Relaxed structures: amorphous SiO2/HfO2 with an oxide layer of 50% Ba and 50% Mo

Each slab has the added oxide between SiO2 below and HfO2 above. Learned potentials melted, quenched and relaxed it. DFT then relaxed only its middle, for up to 12 steps.

A slab (Ba4Hf24Mo4O112Si24), relaxed in r2SCAN:
168
Lattice="10.5 0 0 0 10.5 0 0 0 30" pbc="T T F"
O 3.003 5.303 5.071
O 2.218 7.992 5.105
O 0.328 6.162 5.304
O 0.389 10.054 5.342
O 3.007 0.001 5.634
O 3.948 2.685 5.625
Si 1.937 6.441 5.609
O 8.006 0.011 5.763
O 9.13 8.247 5.83
Si 4.059 4.326 5.917
O 5.602 4.932 5.851
Si 1.809 9.397 5.867
O 8.254 5.712 6.069
Si 9.46 9.825 6.125
Si 9.542 6.713 6.182
Si 3.913 1.186 6.344
O 5.473 0.71 6.5
Si 6.841 5.403 6.849
Si 6.946 0.243 7.006
O 2.064 6.485 7.235
O 3.537 4.511 7.398
O 1.465 8.93 7.43
O 9.767 10.467 7.615
O 6.519 6.773 7.672
O 10.076 6.903 7.709
O 3.166 1.264 7.789
O 7.048 4.171 7.904
O 6.835 9.361 7.876
O 7.665 1.368 7.957
Si 1.074 7.456 8.07
Si 9.141 1.09 8.632
Si 6.793 7.977 8.731
O 10.055 2.446 8.867
Si 3.417 4.235 8.946
Si 3.134 0.545 9.21
O 2.051 3.429 9.214
O 4.802 3.483 9.233
Si 6.339 3.902 9.311
O 3.671 9.517 9.262
O 8.119 7.61 9.605
O 1.15 7.261 9.666
O 1.63 0.548 9.81
Si 0.567 3.269 9.85
O 3.45 5.598 9.808
O 5.674 8.089 9.898
O 8.954 0.43 10.128
O 7.074 2.757 10.145
O 4.131 1.358 10.171
O 0.048 4.787 10.185
O 6.43 5.274 10.17
Si 4.432 8.879 10.546
Si 0.582 6.207 10.785
Si 8.364 7.618 11.21
O 0.797 2.499 11.282
Si 3.4 6.202 11.301
O 3.498 7.806 11.303
Si 1.352 0.957 11.361
O 9.838 6.946 11.536
Si 7.074 2.545 11.737
O 4.81 9.941 11.719
Si 4.334 1.123 11.756
Si 6.296 5.443 11.767
O 1.853 5.925 11.806
O 8.301 9.121 11.75
Si 8.97 0.219 11.873
O 0.164 0.08 12.009
O 8.52 1.935 12.067
O 4.714 5.682 12.147
O 7.255 6.733 12.093
O 2.695 0.667 12.227
O 5.979 1.442 12.208
O 3.973 2.726 12.384
O 6.861 4.042 12.441
O 8.727 0.088 13.569
Ba 6.325 9.835 14.097
Mo 3.502 2.571 14.157
Ba 0.4 9.148 14.246
O 1.768 2.557 14.312
Ba 9.724 2.765 14.263
O 4.278 1.073 14.667
O 0.163 5.525 14.733
O 4.13 3.893 15.102
O 0.257 0.685 15.742
O 4.704 8.545 16.031
O 9.98 7.718 16.335
Mo 10.271 5.938 16.361
O 8.815 5.001 16.701
O 1.917 8.652 16.681
O 8.891 2.337 16.777
Mo 0.018 1.457 17.319
O 1.044 2.822 17.276
O 1.188 5.512 17.404
Mo 3.614 8.644 17.379
Ba 4.144 4.081 17.718
O 9.147 10.01 17.78
Hf 0.294 8.867 18.13
Hf 8.017 3.551 18.238
O 3.93 10.182 18.167
O 1.143 0.331 18.343
O 6.584 4.938 18.414
O 3.889 7.228 18.458
O 6.568 2.222 18.617
O 10.168 7.016 18.972
O 9.489 1.727 19.176
O 9.676 4.262 19.233
O 2.982 2.197 19.264
O 1.999 8.701 19.402
Hf 0.825 5.316 19.496
O 6.495 7.39 19.593
Hf 8.431 10.445 19.649
O 2.809 5.173 19.802
O 6.397 10.433 19.916
Hf 2.716 0.236 19.961
O 10.143 9.4 20.032
Hf 6.427 5.477 20.32
O 7.689 3.656 20.512
Hf 3.027 7.353 20.539
Hf 6.196 2.036 20.557
O 5.015 3.812 20.582
Hf 9.639 2.865 20.812
Hf 9.542 7.671 20.839
O 4.018 9.124 20.807
Hf 3.015 3.21 20.901
O 0.976 3.786 20.94
Hf 6.038 8.677 20.915
O 1.026 6.652 21.146
O 1.377 1.055 21.216
O 4.349 1.302 21.225
O 8.054 9 21.166
O 8.169 1.302 21.26
O 8.167 6.212 21.257
O 4.76 6.502 21.256
O 2.841 2.414 22.885
O 6.338 2.415 22.882
O 9.839 2.416 22.882
O 2.842 7.662 22.869
O 6.345 7.665 22.868
O 9.848 7.662 22.866
O 2.845 5.133 23.068
O 6.343 5.136 23.061
O 9.844 5.135 23.066
O 2.843 10.387 23.073
O 6.342 10.389 23.076
O 9.845 10.389 23.07
Hf 1.095 6.25 23.349
Hf 4.594 6.251 23.347
Hf 8.094 6.253 23.347
Hf 1.093 1.003 23.364
Hf 4.592 1.004 23.369
Hf 8.094 1.004 23.366
Hf 2.844 3.667 24.467
Hf 6.343 3.671 24.462
Hf 9.841 3.668 24.464
Hf 2.843 8.911 24.457
Hf 6.344 8.913 24.458
Hf 9.845 8.911 24.454
O 1.089 2.369 24.839
O 4.595 2.372 24.842
O 8.091 2.374 24.838
O 1.093 7.614 24.825
O 4.597 7.619 24.82
O 8.096 7.62 24.82
O 1.093 4.812 24.882
O 4.595 4.817 24.883
O 8.09 4.818 24.881
O 1.093 10.056 24.886
O 4.59 10.06 24.891
O 8.096 10.06 24.887

A slab (Ba4Hf24Mo4O112Si24), relaxed in r2SCAN:
168
Lattice="10.5 0 0 0 10.5 0 0 0 30" pbc="T T F"
O 2.867 2.865 5.22
O 5.545 3.432 5.186
O 0.218 3.483 5.182
O 0.972 0.906 5.318
O 7.656 1.917 5.255
O 0.403 8.743 5.375
O 8.999 10.304 5.375
O 10.279 6.094 5.492
O 8.203 4.44 5.591
Si 1.363 2.436 5.708
Si 7.058 3.302 5.803
Si 9.795 4.607 5.942
O 2.228 7.192 5.905
Si 0.024 10.211 5.896
Si 7.805 0.562 6.12
Si 4.264 2.882 6.066
Si 0.621 7.326 6.115
O 6.435 10.212 6.116
O 4.045 9.175 6.365
O 4.459 1.349 6.595
Si 3.308 7.849 6.913
Si 5.028 10.358 6.898
O 4.31 6.599 7.203
O 1.403 2.57 7.33
O 4.238 3.925 7.323
O 6.815 3.069 7.374
O 0.079 10.281 7.534
O 10.083 4.404 7.554
O 8.265 0.832 7.665
O 2.075 5.135 7.735
O 0.199 7.421 7.7
Si 3.682 5.298 7.957
Si 1.043 3.939 8.13
O 2.537 8.238 8.302
O 5.268 10.115 8.477
Si 9.358 0.05 8.586
Si 6.475 3.212 8.907
Si 1.139 7.757 8.982
O 8.661 9.134 8.988
O 6.489 4.795 9.241
O 5.072 2.523 9.371
O 3.923 5.602 9.533
O 1.207 3.556 9.669
O 7.599 2.522 9.84
O 9.833 0.87 9.9
O 1.232 6.467 9.974
O 7.769 6.859 10.039
O 0.658 8.897 10.05
Si 5.205 9.663 10.022
O 4.476 8.228 10.133
Si 7.972 8.449 10.275
Si 6.972 5.559 10.581
O 6.679 9.356 10.622
Si 4.332 6.706 10.666
O 4.523 0.395 10.864
Si 4.677 2.034 10.866
Si 1.729 3.343 11.181
O 3.269 2.754 11.295
Si 7.509 2.815 11.446
O 5.687 6.165 11.367
Si 10.056 1.187 11.492
O 7.727 4.461 11.536
Si 1.63 6.341 11.565
O 8.951 8.495 11.551
Si 0.034 8.797 11.566
O 0.76 2.217 11.803
O 5.944 2.442 11.841
O 3.166 6.775 11.758
O 1.505 4.768 11.932
O 8.675 1.868 12.066
O 0.098 10.298 12.195
O 0.72 7.503 12.316
O 9.874 4.004 14.115
O 6.905 3.964 14.289
O 2.474 6.018 14.316
O 6.398 0.67 14.599
O 2.342 8.889 14.713
O 8.272 8.897 14.848
Ba 3.57 0.699 15.012
O 9.578 1.229 15.021
Ba 8.744 6.147 15.136
Mo 10.29 2.803 15.315
O 1.553 2.572 15.365
Mo 2.177 7.276 15.429
Mo 7.079 9.941 15.6
O 4.542 3.067 15.742
Mo 5.971 4.109 15.726
O 5.524 5.857 15.808
O 0.478 7.198 15.967
O 5.607 8.964 16.03
Ba 0.057 9.794 16.652
O 9.73 3.464 16.903
O 3.309 7.145 16.852
O 7.818 0.078 17.104
O 7.055 3.69 17.075
O 2.287 0.442 17.231
O 7.455 6.702 17.315
Hf 5.549 7.337 17.353
Ba 2.718 3.277 17.757
O 4.727 5.926 18.624
Hf 8.451 3.435 18.709
O 1.788 5.388 18.725
O 1.625 8.59 18.748
O 4.258 8.647 18.747
O 4.234 1.393 18.788
O 9.554 1.506 18.781
O 9.537 5.292 18.844
O 6.771 8.597 18.78
O 9.349 8.732 18.901
Hf 2.958 10.286 18.942
Hf 2.822 6.978 19.144
Hf 8.074 10.481 19.248
O 7.097 1.956 19.332
Hf 8.137 6.852 19.265
O 7.172 4.815 19.542
O 1.372 3.263 20.136
O 1.395 0.108 20.222
Hf 0.431 5.135 20.283
Hf 5.386 1.597 20.354
Hf 5.486 5.302 20.419
Hf 0.276 8.671 20.367
Hf 5.513 8.685 20.431
Hf 0.185 1.736 20.45
O 6.641 10.373 20.636
O 1.436 6.955 20.674
O 6.687 6.999 20.711
O 9.361 3.413 20.757
O 4.607 3.473 20.76
O 4.103 6.959 20.862
O 9.451 6.988 20.862
O 4.121 10.353 20.854
O 9.375 10.415 20.88
O 0.08 1.691 22.519
O 5.328 1.69 22.517
O 0.081 5.191 22.52
O 5.331 5.192 22.52
O 0.081 8.69 22.519
O 5.331 8.69 22.52
O 2.802 1.689 22.714
O 8.052 1.688 22.713
O 2.801 5.187 22.714
O 8.053 5.187 22.715
O 2.803 8.686 22.715
O 8.052 8.688 22.715
Hf 3.916 3.437 23.002
Hf 9.167 3.437 23.003
Hf 3.917 6.937 23.004
Hf 9.166 6.939 23.003
Hf 3.915 10.438 23.002
Hf 9.166 10.438 23.002
Hf 1.33 1.686 24.103
Hf 6.579 1.686 24.103
Hf 1.33 5.186 24.105
Hf 6.581 5.186 24.104
Hf 1.331 8.685 24.104
Hf 6.58 8.686 24.103
O 0.034 3.44 24.477
O 2.476 3.436 24.528
O 5.285 3.44 24.475
O 7.726 3.436 24.527
O 0.034 6.941 24.479
O 2.475 6.934 24.527
O 5.284 6.94 24.478
O 7.725 6.936 24.527
O 0.034 10.44 24.476
O 2.476 10.436 24.525
O 5.284 10.441 24.476
O 7.726 10.436 24.525

A slab (Ba4Hf24Mo4O112Si24), relaxed in r2SCAN:
168
Lattice="10.5 0 0 0 10.5 0 0 0 30" pbc="T T F"
O 1.528 5.65 5.194
O 10.086 7.745 5.293
O 4.692 8.739 5.334
O 2.846 0.21 5.442
O 2.357 2.89 5.395
O 7.409 8.107 5.381
O 0.362 1.265 5.469
O 3.949 4.829 5.818
O 2.122 8.178 5.813
Si 2.369 4.428 5.948
Si 0.961 7.053 5.875
O 8.904 10.155 5.862
Si 1.901 1.433 5.957
Si 8.849 8.543 6.014
Si 3.306 9.261 6.041
O 8.444 2.309 6.094
O 6.804 4.389 6.107
Si 5.981 8.136 6.145
Si 9.491 1.085 6.314
Si 5.364 5.053 6.588
O 5.612 6.641 6.628
Si 8.04 3.655 6.918
O 9.398 4.539 7.169
O 1.598 4.3 7.404
O 0.579 6.617 7.392
O 6.166 9.104 7.452
O 1.927 1.31 7.59
O 8.875 8.168 7.588
O 3.611 9.394 7.64
O 9.86 1.13 7.901
Si 0.256 5.11 7.907
O 5.057 4.369 8.019
O 7.438 3.297 8.395
Si 4.966 9.235 8.531
Si 0.757 1.27 8.706
Si 6.093 3.909 9.132
Si 8.915 8.038 9.164
O 0.18 4.972 9.509
O 5.014 7.87 9.482
O 1.383 0.03 9.606
O 5.016 0.013 9.554
O 10.428 8.386 9.597
O 0.659 2.485 9.723
O 8.468 6.594 9.716
O 5.367 2.697 9.894
O 7.934 9.077 9.934
O 6.131 5.278 9.988
O 7.38 1.041 10.063
Si 5.794 1.221 10.326
Si 5.417 6.651 10.533
Si 0.443 9.604 10.505
Si 0.719 3.849 10.579
O 9.767 0.125 10.935
Si 8.186 10.381 10.854
O 2.264 4.144 10.984
O 4.045 6.234 11.277
Si 8.133 6.5 11.331
O 6.635 7.168 11.514
O 1.479 6.364 11.786
O 1.082 8.909 11.826
O 5.551 1.186 11.95
O 10.279 3.705 11.9
O 8.059 5.001 11.868
Si 2.793 5.37 11.955
O 9.393 7.299 12.036
Si 0.486 7.447 12.407
O 7.646 10.358 12.373
O 7.936 2.488 12.493
Si 8.844 3.845 12.707
Si 6.947 1.24 12.938
Ba 3.598 9.73 12.979
O 3.129 4.925 13.429
O 0.675 7.406 13.989
O 8.951 4.259 14.246
O 5.397 8.501 14.165
O 6.533 1.373 14.434
O 3.122 1.127 14.584
O 8.826 9.342 14.726
O 1.204 9.718 14.697
Ba 5.157 3.68 14.766
O 6.803 6.101 15.136
Mo 10.164 8.497 15.347
Mo 5.66 7.441 15.546
Ba 1.521 5.303 15.661
Mo 2.111 0.396 15.841
O 4.147 6.683 15.881
O 9.567 6.873 15.882
O 0.783 1.436 16.228
Hf 8.459 5.032 16.181
Ba 8.578 1.392 16.256
O 7.03 3.753 16.624
O 10.001 3.902 16.661
O 3.447 4.011 16.686
O 2.981 9.483 16.672
O 10.452 9.197 16.93
O 6.319 8.321 16.954
O 3.289 1.466 17.234
Mo 3.598 2.972 18.105
O 5.36 2.246 18.311
O 0.991 5.484 18.325
O 8.406 5.214 18.361
O 8.575 2.603 18.576
O 1.747 2.982 18.648
O 8.644 7.917 18.62
O 8.458 10.419 18.573
O 1.437 0.059 18.704
Hf 10.314 3.853 18.721
O 4.958 4.654 18.703
Hf 3.24 9.284 18.712
O 5.149 10.147 18.655
Hf 6.819 3.722 18.809
Hf 6.893 9.02 18.884
O 4.227 7.607 19.088
O 1.648 8.046 19.051
Hf 10.332 9.049 19.086
Hf 5.179 1.06 20.124
Hf 8.588 1.239 20.137
O 3.532 2.318 20.069
Hf 4.975 6.116 20.085
Hf 1.374 6.323 20.068
Hf 8.496 6.452 20.07
O 6.68 7.473 20.133
Hf 1.635 1.365 20.156
O 10.37 2.338 20.232
O 6.8 2.306 20.35
O 6.857 4.996 20.511
O 10.183 5.011 20.505
O 10.209 7.549 20.488
O 3.148 5.378 20.608
O 6.844 10.245 20.603
O 3.296 10.308 20.556
O 10.192 10.326 20.63
O 1.506 0.969 22.244
O 5.007 0.968 22.246
O 8.509 0.97 22.245
O 1.509 6.217 22.243
O 5.008 6.218 22.241
O 8.507 6.22 22.243
O 1.511 3.691 22.439
O 5.01 3.691 22.44
O 8.509 3.693 22.439
O 1.514 8.943 22.441
O 5.01 8.941 22.441
O 8.509 8.943 22.44
Hf 3.26 4.806 22.727
Hf 6.76 4.806 22.727
Hf 10.26 4.806 22.725
Hf 3.262 10.056 22.731
Hf 6.76 10.057 22.73
Hf 10.261 10.056 22.728
Hf 1.51 2.22 23.828
Hf 5.01 2.221 23.83
Hf 8.51 2.221 23.828
Hf 1.511 7.47 23.827
Hf 5.01 7.468 23.828
Hf 8.509 7.47 23.827
O 3.258 0.928 24.2
O 6.76 0.928 24.2
O 10.26 0.924 24.2
O 3.262 6.177 24.197
O 6.758 6.177 24.197
O 10.259 6.174 24.198
O 3.26 3.369 24.257
O 6.761 3.368 24.254
O 10.26 3.366 24.251
O 3.26 8.618 24.259
O 6.76 8.617 24.256
O 10.261 8.614 24.251

A slab (Ba4Hf24Mo4O112Si24), relaxed in r2SCAN:
168
Lattice="10.5 0 0 0 10.5 0 0 0 30" pbc="T T F"
O 2.196 9.582 5.065
O 3.457 1.497 5.205
O 4.907 9.695 5.224
O 3.56 4.339 5.448
O 2.229 6.995 5.35
O 10.252 8.343 5.581
Si 3.481 10.419 5.636
Si 1.383 8.343 5.784
O 7.583 8.795 5.835
Si 3.714 2.834 6.135
Si 2.72 5.62 6.114
O 10.402 2.577 6.345
Si 6.082 9.27 6.3
O 9.355 0.16 6.421
O 1.267 4.969 6.435
Si 9.071 9.065 6.492
O 5.261 2.635 6.655
O 6.335 0.138 7.116
Si 0.986 3.529 7.109
Si 9.438 1.567 7.201
O 2.467 2.821 7.231
O 5.471 8.047 7.164
O 3.37 10.364 7.276
O 7.912 2.169 7.354
O 3.667 6.087 7.361
O 1.453 8.596 7.39
Si 6.341 1.71 7.471
O 9.073 8.654 8.08
Si 4.519 7.212 8.173
Si 2.511 9.425 8.294
O 0.241 3.894 8.482
O 10.253 1.353 8.595
O 9.43 6.233 8.821
O 3.45 8.221 8.884
O 5.871 1.69 9.02
O 5.492 6.554 9.274
Si 9.141 7.748 9.397
Si 9.926 4.849 9.492
O 1.693 10.043 9.544
Si 9.99 2.192 10.019
O 9.022 3.575 10.045
O 7.72 7.811 10.172
O 10.468 8.135 10.277
Si 5.204 1.238 10.402
O 4.518 10.269 10.489
Si 6.322 6.982 10.64
O 4.002 2.29 10.706
O 0.908 2.69 10.708
O 0.398 5.261 10.771
Si 1.182 9.107 10.801
O 9.327 1.143 11.045
O 5.232 7.946 11.437
O 2.578 8.479 11.381
Si 1.202 4.071 11.527
O 6.294 1.39 11.576
O 6.758 5.806 11.578
Si 4.125 9.139 11.623
O 2.81 4.32 11.75
O 0.499 9.911 12.019
Si 3.606 2.919 12.116
Si 9.831 0.45 12.422
O 2.505 2.038 12.942
Si 6.361 2.201 12.981
O 0.629 3.921 13.05
O 4.898 3.008 13.102
O 8.524 10.292 13.131
O 7.647 3.027 13.238
Ba 8.527 5.239 13.22
O 4.107 9.555 13.161
O 10.49 1.464 13.475
Si 1.151 2.52 13.796
Ba 3.784 6.926 13.978
O 6.315 1.006 14.165
Si 7.697 0.186 14.461
O 1.277 6.706 14.798
O 6.295 6.693 14.762
Ba 3.631 0.682 15.201
O 0.057 9.333 15.174
O 1.608 2.653 15.285
O 7.216 9.358 15.267
O 8.946 6.945 15.389
O 8.669 1.007 15.465
O 9.08 3.897 15.84
Mo 7.396 7.58 15.767
Mo 1.055 8.123 15.864
O 2.723 8.78 15.924
O 3.686 5.51 16.496
O 6.205 4.488 16.629
Mo 8.889 2.385 16.651
Ba 1.182 4.642 16.954
O 0.443 7.511 17.449
O 3.882 2.948 17.529
Mo 4.781 4.561 17.534
O 7.004 7.412 17.471
O 10.396 2.221 17.558
O 7.407 2.315 17.569
O 4.907 5.896 18.931
O 1.945 1.028 19.323
O 5.42 0.999 19.321
O 5.511 3.543 19.341
O 1.954 6.203 19.292
O 8.998 6.282 19.303
O 8.964 8.781 19.349
O 8.92 1.021 19.437
O 1.841 3.529 19.367
O 8.954 3.519 19.446
O 2.017 8.72 19.405
O 5.409 8.516 19.45
Hf 3.655 2.152 19.621
Hf 0.215 7.46 19.61
Hf 7.347 7.555 19.567
Hf 0.176 2.166 19.746
Hf 7.188 2.158 19.73
Hf 3.611 7.44 19.755
O 7.036 5.998 20.844
Hf 5.381 4.827 20.911
Hf 1.9 4.855 20.892
Hf 8.919 4.893 20.855
Hf 1.948 10.113 20.875
Hf 5.426 10.067 20.852
Hf 8.947 10.106 20.9
O 3.698 0.709 21.108
O 0.194 5.995 21.094
O 0.212 0.726 21.176
O 7.145 0.705 21.163
O 3.695 6.017 21.197
O 3.687 3.433 21.267
O 0.19 8.7 21.294
O 7.236 8.696 21.3
O 0.189 3.47 21.364
O 7.141 3.477 21.35
O 3.676 8.703 21.363
O 1.931 4.604 23.017
O 5.43 4.603 23.018
O 8.932 4.605 23.017
O 1.93 9.853 22.999
O 5.427 9.851 22.999
O 8.929 9.852 23.001
O 1.932 2.081 23.208
O 5.435 2.079 23.207
O 8.934 2.081 23.209
O 1.931 7.326 23.2
O 5.432 7.327 23.202
O 8.931 7.326 23.201
Hf 0.182 3.197 23.503
Hf 3.684 3.195 23.503
Hf 7.183 3.195 23.504
Hf 0.182 8.442 23.484
Hf 3.681 8.444 23.484
Hf 7.182 8.443 23.483
Hf 1.932 0.606 24.587
Hf 5.433 0.605 24.587
Hf 8.933 0.606 24.588
Hf 1.931 5.862 24.596
Hf 5.431 5.863 24.597
Hf 8.931 5.863 24.598
O 0.183 1.755 25.025
O 3.683 1.756 25.023
O 7.185 1.756 25.026
O 0.18 4.571 24.973
O 3.679 4.571 24.972
O 7.181 4.571 24.972
O 0.181 7.012 25.019
O 3.68 7.012 25.017
O 7.181 7.013 25.019
O 0.184 9.816 24.951
O 3.683 9.818 24.952
O 7.18 9.818 24.95

A slab (Ba4Hf24Mo4O112Si24), relaxed in r2SCAN:
168
Lattice="10.5 0 0 0 10.5 0 0 0 30" pbc="T T F"
O 2.8 1.732 5.032
O 3.78 4.45 5.125
O 2.109 9.531 5.265
O 5.702 6.305 5.38
O 2.849 6.98 5.457
Si 3.501 2.99 5.815
Si 4.111 5.93 5.776
O 8.087 7.658 5.851
Si 2.239 0.499 5.963
Si 1.842 8.138 6.106
O 0.204 7.961 6.163
O 4.866 2.257 6.305
O 8.111 5.045 6.253
Si 7.133 6.383 6.253
O 0.777 1.049 6.39
O 9.102 10.183 6.368
Si 9.228 8.556 6.62
O 8.94 2.442 6.678
Si 9.775 1.052 6.977
O 2.535 3.349 7.079
O 3.264 0.193 7.244
Si 8.142 3.76 7.278
O 4.159 5.885 7.4
O 6.579 3.515 7.556
O 2.259 8.384 7.675
Si 5.511 2.351 7.779
O 6.653 6.576 7.795
O 4.837 8.443 7.809
Si 3.508 9.333 8.138
Si 5.133 6.892 8.243
O 8.918 8.432 8.211
O 6.283 1.079 8.425
O 9.939 0.973 8.597
Si 2.794 3.078 8.648
O 4.367 2.756 8.848
O 8.663 4.085 8.789
Si 9.235 9.82 9.203
O 2.041 1.863 9.422
O 2.408 4.443 9.429
O 3.552 9.587 9.714
O 4.923 6.756 9.813
O 7.828 10.271 9.813
Si 6.784 0.956 9.966
O 9.269 6.268 10.002
Si 8.316 4.919 10.13
O 6.721 5.016 10.495
O 9.892 9.117 10.51
O 5.5 0.583 10.807
O 7.455 2.216 10.79
Si 1.977 1.66 11.043
Si 2.463 4.593 11.042
Si 5.381 5.817 11.05
Si 4.231 10.153 11.083
O 0.523 1.063 11.411
O 1.222 5.597 11.439
Si 10.117 5.911 11.385
O 9.189 4.495 11.519
O 3.986 5.039 11.46
O 3.087 0.642 11.644
O 2.197 3.136 11.705
Si 9.189 8.656 11.94
O 7.566 8.591 12.017
O 4.784 9.004 12.07
O 5.806 6.674 12.328
O 9.84 7.202 12.323
Mo 7.795 2.356 12.687
Si 6.122 8.24 12.764
Si 0.02 0.696 12.911
O 9.701 9.806 12.97
O 6.886 1.072 13.286
O 9.504 1.926 13.3
O 7.212 3.712 13.522
O 1.336 0.641 13.811
O 6.061 8.395 14.321
Ba 3.258 7.502 14.905
O 0.435 7.039 15.036
Si 1.89 0.858 15.32
O 3.034 2.039 15.314
O 2.541 9.979 15.842
O 3.07 4.925 15.92
O 0.569 1.353 16.131
O 10.381 4.568 16.253
Mo 3.445 3.366 16.588
Mo 0.07 6.281 16.557
Ba 6.91 9.322 16.73
O 9.738 9.503 16.691
O 4.505 8.281 16.905
O 5.134 3.465 17.041
Ba 7.967 3.948 17.095
O 8.951 6.665 17.317
O 1.501 6.713 17.541
Mo 10.223 0.392 17.554
O 4.955 0.448 17.692
O 8.745 1.472 17.668
Hf 3.388 9.681 17.737
O 2.455 2.918 17.954
O 1.513 0.283 18.218
Ba 5.144 6.542 18.743
O 7.226 7.993 19.228
O 3.037 8.209 19.198
O 7.417 5.203 19.25
O 9.852 10.355 19.332
O 3.092 5.343 19.422
O 7.053 0.077 19.492
O 10.441 5.335 19.476
O 10.449 7.918 19.481
Hf 5.319 1.177 19.581
O 0.003 2.365 19.605
O 3.494 0.13 19.654
O 6.785 2.625 19.734
Hf 1.603 6.722 19.733
Hf 8.763 6.775 19.692
Hf 1.977 1.621 19.879
Hf 8.604 1.465 19.972
O 3.918 2.588 20.117
Hf 10.475 4.03 21.007
Hf 7.107 4.243 20.988
Hf 3.367 4.286 21.045
O 5.154 8.155 21.016
Hf 6.925 9.16 20.97
Hf 10.422 9.248 21.05
Hf 3.441 9.167 21.067
O 1.731 3.022 21.294
O 8.722 2.978 21.318
O 1.687 8.134 21.337
O 8.695 8.137 21.309
O 1.563 0.245 21.363
O 5.29 0.233 21.446
O 5.254 5.064 21.378
O 8.726 0.209 21.534
O 1.631 5.507 21.508
O 8.697 5.515 21.465
O 3.448 4.297 23.147
O 6.948 4.296 23.149
O 3.448 9.546 23.148
O 6.947 9.546 23.148
O 10.447 9.548 23.147
O 10.447 4.298 23.151
O 3.448 1.573 23.343
O 6.949 1.574 23.345
O 10.448 1.574 23.344
O 3.448 6.824 23.345
O 6.949 6.823 23.345
O 10.449 6.825 23.341
Hf 1.697 0.461 23.63
Hf 5.198 0.461 23.632
Hf 8.697 0.462 23.632
Hf 1.697 5.712 23.633
Hf 5.198 5.711 23.633
Hf 8.699 5.711 23.632
Hf 3.448 3.047 24.731
Hf 6.948 3.048 24.733
Hf 10.448 3.047 24.733
Hf 3.448 8.297 24.732
Hf 6.95 8.296 24.732
Hf 10.448 8.296 24.73
O 1.701 4.341 25.105
O 5.194 4.342 25.105
O 8.695 4.343 25.107
O 1.696 9.592 25.103
O 5.197 9.591 25.105
O 8.697 9.591 25.105
O 1.697 1.9 25.155
O 5.198 1.901 25.157
O 8.698 1.902 25.157
O 1.697 7.151 25.157
O 5.199 7.151 25.157
O 8.701 7.15 25.157
